Relaxed structures: CuGaF4

In CuGaF4 at 4 GPa, every Ga atom was replaced by Sc or In. Each began in the structure of CuGaF4, and the atoms and the lattice relaxed at 4 GPa within its symmetry.

CuGaF4 (P-43m), at 4 GPa, relaxed in PBEsol (ABINIT):
{"group": "P-43m", "cell": {"a": 4.349}, "sites": [["Cu", "1b", 0.5, 0.5, 0.5], ["F", "4e", 0.2381, 0.2381, 0.2381], ["Ga", "1a", 0, 0, 0]]}

CuGaF4 (P-43m), at 4 GPa, relaxed in rev-vdW-DF2 (VASP):
{"group": "P-43m", "cell": {"a": 4.377}, "sites": [["Cu", "1b", 0.5, 0.5, 0.5], ["F", "4e", 0.2374, 0.2374, 0.2374], ["Ga", "1a", 0, 0, 0]]}

CuGaF4 (P-43m), at 4 GPa, relaxed in MS2 (GPAW):
{"group": "P-43m", "cell": {"a": 4.402}, "sites": [["Cu", "1b", 0.5, 0.5, 0.5], ["F", "4e", 0.2399, 0.2399, 0.2399], ["Ga", "1a", 0, 0, 0]]}

CuScF4 (P-43m), at 4 GPa, relaxed in PBEsol (ABINIT):
{"group": "P-43m", "cell": {"a": 4.458}, "sites": [["Cu", "1b", 0.5, 0.5, 0.5], ["F", "4e", 0.2453, 0.2453, 0.2453], ["Sc", "1a", 0, 0, 0]]}

CuScF4 (P-43m), at 4 GPa, relaxed in rev-vdW-DF2 (VASP):
{"group": "P-43m", "cell": {"a": 4.487}, "sites": [["Cu", "1b", 0.5, 0.5, 0.5], ["F", "4e", 0.2448, 0.2448, 0.2448], ["Sc", "1a", 0, 0, 0]]}

CuScF4 (P-43m), at 4 GPa, relaxed in MS2 (GPAW):
{"group": "P-43m", "cell": {"a": 4.488}, "sites": [["Cu", "1b", 0.5, 0.5, 0.5], ["F", "4e", 0.2442, 0.2442, 0.2442], ["Sc", "1a", 0, 0, 0]]}

CuScF4 (P-43m), at 4 GPa, relaxed in LDA (CP2K):
{"group": "P-43m", "cell": {"a": 4.391}, "sites": [["Cu", "1b", 0.5, 0.5, 0.5], ["F", "4e", 0.2461, 0.2461, 0.2461], ["Sc", "1a", 0, 0, 0]]}

CuInF4 (P-43m), at 4 GPa, relaxed in PBEsol (ABINIT):
{"group": "P-43m", "cell": {"a": 4.542}, "sites": [["Cu", "1b", 0.5, 0.5, 0.5], ["F", "4e", 0.2544, 0.2544, 0.2544], ["In", "1a", 0, 0, 0]]}

CuInF4 (P-43m), at 4 GPa, relaxed in rev-vdW-DF2 (VASP):
{"group": "P-43m", "cell": {"a": 4.579}, "sites": [["Cu", "1b", 0.5, 0.5, 0.5], ["F", "4e", 0.2546, 0.2546, 0.2546], ["In", "1a", 0, 0, 0]]}

CuInF4 (P-43m), at 4 GPa, relaxed in MS2 (GPAW):
{"group": "P-43m", "cell": {"a": 4.564}, "sites": [["Cu", "1b", 0.5, 0.5, 0.5], ["F", "4e", 0.2523, 0.2523, 0.2523], ["In", "1a", 0, 0, 0]]}
